Relaxed structures from a DFT study of these cases:
- a top Hf atom (originally bonded to 6 O) carrying 1 OCH3 (the surface has 1 H on its O atoms) on bare monoclinic HfO2(-111)
- the reaction Hf* + CH3OH(g) → Hf(OCH3)* + H* (on O) at a top Hf atom (originally bonded to 6 O) on bare monoclinic HfO2(-111)

They can include metastable forms and reference structures, such as a clean host or a free molecule. Learned potentials proposed many of the starting structures, and made any amorphous part.

A slab (CH4Hf36O73), relaxed in r2SCAN+rVV10 with the first 36 atoms held:
114
Lattice="11.8704 0 0 -4.9449 11.0328 0 0 0 27.5" pbc="T T F"
O 7.925 3.174 6
O 2.319 6.852 6
O -3.286 10.529 6
O 10.59 0.415 6.448
O 4.985 4.093 6.448
O -0.62 7.771 6.448
O 4.385 0.5 6.553
O -1.22 4.177 6.553
O 5.045 7.855 6.553
O 8.164 0.628 6.949
Hf 9.442 2.306 6.904
O 2.559 4.306 6.949
Hf 3.837 5.984 6.904
O -3.046 7.983 6.949
Hf -1.768 9.662 6.904
O 1.771 1.988 7.136
O 8.036 5.665 7.136
O 2.431 9.343 7.136
Hf 3.791 2.556 7.16
Hf -1.815 6.234 7.16
Hf 4.451 9.911 7.16
Hf 6.25 0.095 7.445
Hf 0.579 0.316 7.425
Hf 0.645 3.773 7.445
Hf 6.844 3.994 7.425
Hf 6.91 7.45 7.445
Hf 1.239 7.671 7.425
O 5.826 2.099 7.943
O 0.221 5.776 7.943
O 6.486 9.454 7.943
O -0.571 2.208 8.154
O 5.695 5.886 8.154
O 0.089 9.564 8.154
O 8.513 3.061 8.492
O 2.908 6.738 8.492
O -2.697 10.416 8.492
O 3.74 2.913 9.118
O -1.863 6.585 9.13
O 4.393 10.256 9.137
O 6.644 0.178 9.5
O 1.033 3.859 9.497
O 7.301 7.546 9.498
O 0.23 0.272 9.731
O 6.48 3.943 9.732
O 0.898 7.634 9.731
Hf 5.5 2.02 10.037
Hf -0.118 5.707 10.024
Hf 6.141 9.387 10.027
O 4.21 0.423 10.141
O -1.387 4.113 10.192
O 4.875 7.787 10.177
Hf -0.306 2.258 10.292
Hf 5.996 5.923 10.297
Hf 0.374 9.605 10.273
Hf 8.516 3.542 10.491
Hf 2.943 7.233 10.502
Hf -2.664 10.885 10.47
O 9.647 1.675 10.565
O 4.06 5.347 10.63
O -1.563 9.034 10.602
Hf 2.773 3.769 10.711
Hf 8.366 0.107 10.769
Hf -2.85 7.426 10.752
O 1.746 1.837 11.048
O 8.045 5.521 11.029
O 2.425 9.206 11.072
O 7.23 1.925 11.275
O 1.625 5.616 11.265
O -3.987 9.287 11.283
O 4.41 2.764 11.609
O -1.07 6.579 11.63
O 5.191 10.252 11.649
O -0.244 2.725 12.336
O 6.078 6.53 12.272
O 0.426 10.165 12.276
O 8.922 3.572 12.561
O 3.248 7.264 12.619
O -2.384 10.967 12.592
O 2.419 3.687 12.817
O -3.16 7.37 12.845
O 8.046 0.057 12.87
O 6.363 3.875 13.08
Hf 1.496 1.742 13.21
Hf 2.011 5.691 13.314
Hf 2.109 9.176 13.341
Hf -3.575 9.367 13.326
Hf 7.633 2.089 13.42
Hf 7.685 5.413 13.412
Hf 4.474 3.278 13.544
Hf -1.097 6.95 13.582
O 0.915 7.493 13.631
Hf 5.162 10.592 13.611
O 0.286 0.146 13.72
O 0.125 5.12 13.836
Hf 5.103 7.173 13.849
Hf -1.323 3.524 13.862
O 6.411 8.841 13.903
Hf -0.489 10.879 13.877
O 5.734 1.595 13.972
O 9.67 1.534 14.156
O 3.88 5.28 14.193
O -1.696 9.018 14.199
O 3.262 1.69 14.291
O -2.25 5.458 14.283
O 3.954 9.055 14.318
O 6.548 6.195 14.798
O 1.015 9.999 14.77
O 0.358 2.62 14.891
O 8.14 3.518 14.918
H 0.135 1.887 15.473
C 7.774 3.582 16.281
H 6.688 3.684 16.39
H 8.236 4.459 16.744
H 8.098 2.68 16.812

A slab (CH4Hf36O73), relaxed in r2SCAN+rVV10 with the first 36 atoms held:
114
Lattice="11.8704 0 0 -4.9449 11.0328 0 0 0 27.5" pbc="T T F"
O 7.925 3.174 6
O 2.319 6.852 6
O -3.286 10.529 6
O 10.59 0.415 6.448
O 4.985 4.093 6.448
O -0.62 7.771 6.448
O 4.385 0.5 6.553
O -1.22 4.177 6.553
O 5.045 7.855 6.553
O 8.164 0.628 6.949
Hf 9.442 2.306 6.904
O 2.559 4.306 6.949
Hf 3.837 5.984 6.904
O -3.046 7.983 6.949
Hf -1.768 9.662 6.904
O 1.771 1.988 7.136
O 8.036 5.665 7.136
O 2.431 9.343 7.136
Hf 3.791 2.556 7.16
Hf -1.815 6.234 7.16
Hf 4.451 9.911 7.16
Hf 6.25 0.095 7.445
Hf 0.579 0.316 7.425
Hf 0.645 3.773 7.445
Hf 6.844 3.994 7.425
Hf 6.91 7.45 7.445
Hf 1.239 7.671 7.425
O 5.826 2.099 7.943
O 0.221 5.776 7.943
O 6.486 9.454 7.943
O -0.571 2.208 8.154
O 5.695 5.886 8.154
O 0.089 9.564 8.154
O 8.513 3.061 8.492
O 2.908 6.738 8.492
O -2.697 10.416 8.492
O 3.74 2.915 9.117
O -1.862 6.586 9.131
O 4.394 10.259 9.136
O 6.644 0.179 9.498
O 1.033 3.86 9.497
O 7.303 7.547 9.498
O 0.23 0.272 9.733
O 6.479 3.945 9.731
O 0.897 7.635 9.73
Hf 5.5 2.02 10.035
Hf -0.118 5.708 10.024
Hf 6.141 9.388 10.028
O 4.208 0.423 10.135
O -1.387 4.113 10.188
O 4.874 7.787 10.168
Hf -0.306 2.259 10.294
Hf 5.996 5.925 10.297
Hf 0.375 9.606 10.273
Hf 8.517 3.545 10.49
Hf 2.944 7.236 10.5
Hf -2.662 10.885 10.471
O 9.65 1.675 10.57
O 4.06 5.348 10.634
O -1.56 9.032 10.606
Hf 2.772 3.771 10.71
Hf 8.367 0.107 10.766
Hf -2.849 7.425 10.753
O 1.744 1.837 11.049
O 8.043 5.523 11.029
O 2.425 9.208 11.068
O 7.231 1.928 11.271
O 1.623 5.619 11.263
O -3.983 9.286 11.281
O 4.407 2.761 11.607
O -1.07 6.567 11.638
O 5.18 10.239 11.648
O -0.245 2.739 12.342
O 6.082 6.544 12.27
O 0.433 10.183 12.272
O 8.922 3.58 12.558
O 3.259 7.27 12.616
O -2.361 10.967 12.595
O 2.42 3.697 12.813
O -3.16 7.372 12.846
O 8.044 0.063 12.868
O 6.361 3.883 13.07
Hf 1.494 1.737 13.208
Hf 2.015 5.702 13.306
Hf 2.115 9.185 13.336
Hf -3.574 9.369 13.322
Hf 7.634 2.095 13.412
Hf 7.688 5.416 13.406
Hf 4.474 3.286 13.538
O 0.271 0.15 13.623
Hf -1.093 6.959 13.587
O 0.914 7.507 13.591
Hf 5.165 10.604 13.609
Hf -1.325 3.516 13.873
O 0.151 5.143 13.925
Hf 5.11 7.185 13.85
O 6.419 8.851 13.924
Hf -0.485 10.887 13.874
O 5.731 1.603 13.969
O 9.668 1.548 14.13
O 3.872 5.286 14.202
O -1.693 9.015 14.198
O 3.254 1.71 14.3
O -2.242 5.449 14.267
O 3.957 9.06 14.316
O 6.55 6.195 14.794
O 1.016 9.999 14.767
O 0.377 2.596 14.886
O 8.138 3.521 14.913
H 0.895 3.183 15.443
C 7.774 3.576 16.278
H 6.687 3.665 16.389
H 8.227 4.456 16.744
H 8.111 2.674 16.802

A slab (CH4Hf36O73), relaxed in r2SCAN+rVV10 with the first 36 atoms held:
114
Lattice="11.8704 0 0 -4.9449 11.0328 0 0 0 27.5" pbc="T T F"
O 7.925 3.174 6
O 2.319 6.852 6
O -3.286 10.529 6
O 10.59 0.415 6.448
O 4.985 4.093 6.448
O -0.62 7.771 6.448
O 4.385 0.5 6.553
O -1.22 4.177 6.553
O 5.045 7.855 6.553
O 8.164 0.628 6.949
Hf 9.442 2.306 6.904
O 2.559 4.306 6.949
Hf 3.837 5.984 6.904
O -3.046 7.983 6.949
Hf -1.768 9.662 6.904
O 1.771 1.988 7.136
O 8.036 5.665 7.136
O 2.431 9.343 7.136
Hf 3.791 2.556 7.16
Hf -1.815 6.234 7.16
Hf 4.451 9.911 7.16
Hf 6.25 0.095 7.445
Hf 0.579 0.316 7.425
Hf 0.645 3.773 7.445
Hf 6.844 3.994 7.425
Hf 6.91 7.45 7.445
Hf 1.239 7.671 7.425
O 5.826 2.099 7.943
O 0.221 5.776 7.943
O 6.486 9.454 7.943
O -0.571 2.208 8.154
O 5.695 5.886 8.154
O 0.089 9.564 8.154
O 8.513 3.061 8.492
O 2.908 6.738 8.492
O -2.697 10.416 8.492
O 3.737 2.9 9.126
O -1.864 6.574 9.129
O 4.39 10.26 9.135
O 6.643 0.177 9.502
O 1.033 3.856 9.5
O 7.299 7.543 9.494
O 0.232 0.276 9.733
O 6.481 3.941 9.733
O 0.893 7.625 9.734
Hf 5.506 2.018 10.043
Hf -0.118 5.698 10.028
Hf 6.139 9.389 10.02
O 4.216 0.425 10.17
O -1.391 4.109 10.205
O 4.871 7.788 10.177
Hf -0.306 2.26 10.307
Hf 5.985 5.924 10.273
Hf 0.38 9.601 10.275
Hf 8.515 3.524 10.497
Hf 2.937 7.226 10.503
Hf -2.664 10.885 10.472
O 9.645 1.673 10.566
O 4.049 5.347 10.603
O -1.563 9.03 10.584
Hf 2.775 3.765 10.724
Hf -2.841 7.435 10.734
Hf 8.358 0.107 10.782
O 8.031 5.517 11.029
O 1.756 1.834 11.058
O 2.426 9.199 11.065
O 7.227 1.926 11.291
O 1.618 5.6 11.276
O -3.984 9.289 11.272
O 4.459 2.818 11.628
O -1.075 6.571 11.632
O 5.185 10.245 11.631
O -0.239 2.722 12.345
O 6.041 6.479 12.259
O 0.413 10.114 12.284
O 8.885 3.579 12.583
O 3.226 7.242 12.619
O -2.376 10.958 12.595
O 2.42 3.674 12.829
O -3.161 7.37 12.816
O 8.023 0.021 12.878
Hf 1.481 1.733 13.222
O 6.421 3.841 13.325
Hf 7.677 5.463 13.32
Hf 1.992 5.671 13.327
Hf 2.101 9.15 13.347
Hf -3.568 9.362 13.322
Hf 7.663 2.063 13.489
Hf 4.474 3.246 13.579
Hf -1.113 6.918 13.591
O 0.895 7.465 13.639
Hf 5.171 10.546 13.589
O 0.302 0.117 13.74
O 6.41 8.809 13.846
O 5.723 1.536 13.943
Hf -1.358 3.496 13.899
O 0.091 5.105 13.857
Hf 5.085 7.151 13.855
Hf -0.488 10.854 13.881
O 9.745 1.476 13.997
O 3.872 5.27 14.209
O -1.708 8.983 14.206
O 3.256 1.681 14.306
O -2.317 5.43 14.285
O 3.952 9.016 14.324
O 6.58 6.228 14.759
O 1.007 9.963 14.78
O 0.351 2.607 14.904
O 8.41 3.127 15.15
H 0.148 1.882 15.504
H 6.743 3.877 16.146
C 7.82 3.729 16.288
H 8.258 4.713 16.471
H 7.976 3.093 17.165

A slab (CH4Hf36O73), relaxed in r2SCAN+rVV10 with the first 36 atoms held:
114
Lattice="11.8704 0 0 -4.9449 11.0328 0 0 0 27.5" pbc="T T F"
O 7.925 3.174 6
O 2.319 6.852 6
O -3.286 10.529 6
O 10.59 0.415 6.448
O 4.985 4.093 6.448
O -0.62 7.771 6.448
O 4.385 0.5 6.553
O -1.22 4.177 6.553
O 5.045 7.855 6.553
O 8.164 0.628 6.949
Hf 9.442 2.306 6.904
O 2.559 4.306 6.949
Hf 3.837 5.984 6.904
O -3.046 7.983 6.949
Hf -1.768 9.662 6.904
O 1.771 1.988 7.136
O 8.036 5.665 7.136
O 2.431 9.343 7.136
Hf 3.791 2.556 7.16
Hf -1.815 6.234 7.16
Hf 4.451 9.911 7.16
Hf 6.25 0.095 7.445
Hf 0.579 0.316 7.425
Hf 0.645 3.773 7.445
Hf 6.844 3.994 7.425
Hf 6.91 7.45 7.445
Hf 1.239 7.671 7.425
O 5.826 2.099 7.943
O 0.221 5.776 7.943
O 6.486 9.454 7.943
O -0.571 2.208 8.154
O 5.695 5.886 8.154
O 0.089 9.564 8.154
O 8.513 3.061 8.492
O 2.908 6.738 8.492
O -2.697 10.416 8.492
O 3.742 2.91 9.119
O -1.863 6.589 9.131
O 4.389 10.25 9.135
O 6.642 0.171 9.501
O 1.033 3.868 9.494
O 7.302 7.545 9.499
O 0.221 0.265 9.734
O 6.484 3.946 9.739
O 0.9 7.636 9.723
Hf 5.504 2.022 10.036
Hf -0.121 5.705 10.024
Hf 6.143 9.385 10.028
O 4.213 0.422 10.166
O -1.39 4.118 10.176
O 4.876 7.78 10.177
Hf -0.294 2.259 10.293
Hf 5.998 5.921 10.302
Hf 0.358 9.604 10.269
Hf 8.527 3.547 10.503
Hf 2.949 7.205 10.474
Hf -2.681 10.905 10.487
O 9.651 1.671 10.567
O 4.057 5.344 10.631
O -1.567 9.037 10.589
Hf 2.759 3.746 10.723
Hf 8.373 0.118 10.757
Hf -2.845 7.432 10.754
O 1.738 1.846 11.041
O 8.049 5.527 11.043
O 2.428 9.188 11.066
O 7.232 1.922 11.272
O 1.624 5.622 11.268
O -3.989 9.283 11.29
O 4.419 2.769 11.61
O -1.054 6.599 11.631
O 5.164 10.224 11.646
O -0.271 2.772 12.302
O 6.081 6.516 12.284
O 0.436 10.109 12.308
O 8.9 3.575 12.568
O 3.23 7.288 12.608
O -2.336 10.928 12.591
O 2.431 3.709 12.822
O 8.009 0.019 12.859
O -3.138 7.378 12.858
O 6.357 3.859 13.137
Hf 2.193 9.109 13.217
Hf 2.015 5.699 13.318
Hf -3.576 9.364 13.335
Hf 1.359 1.847 13.357
Hf 7.642 2.081 13.414
Hf 7.719 5.385 13.414
Hf 4.466 3.262 13.544
O 0.261 0.119 13.581
Hf -1.088 6.94 13.587
Hf 5.164 10.587 13.606
O 0.942 7.54 13.74
O 0.126 5.185 13.809
Hf -0.604 10.919 13.792
O 5.721 1.523 13.921
Hf -1.27 3.494 13.928
Hf 5.138 7.147 13.875
O 6.42 8.834 13.947
O 9.632 1.499 14.1
O 3.885 5.298 14.196
O 3.258 1.686 14.284
O -2.238 5.467 14.309
O 3.941 9.034 14.316
O -1.678 9.054 14.255
O 0.314 2.646 14.797
O 6.577 6.182 14.808
O 8.164 3.496 14.932
O 1.015 10.001 14.871
H 0.786 9.289 15.475
C 7.734 3.563 16.277
H 6.646 3.695 16.333
H 8.008 2.649 16.817
H 8.195 4.425 16.768
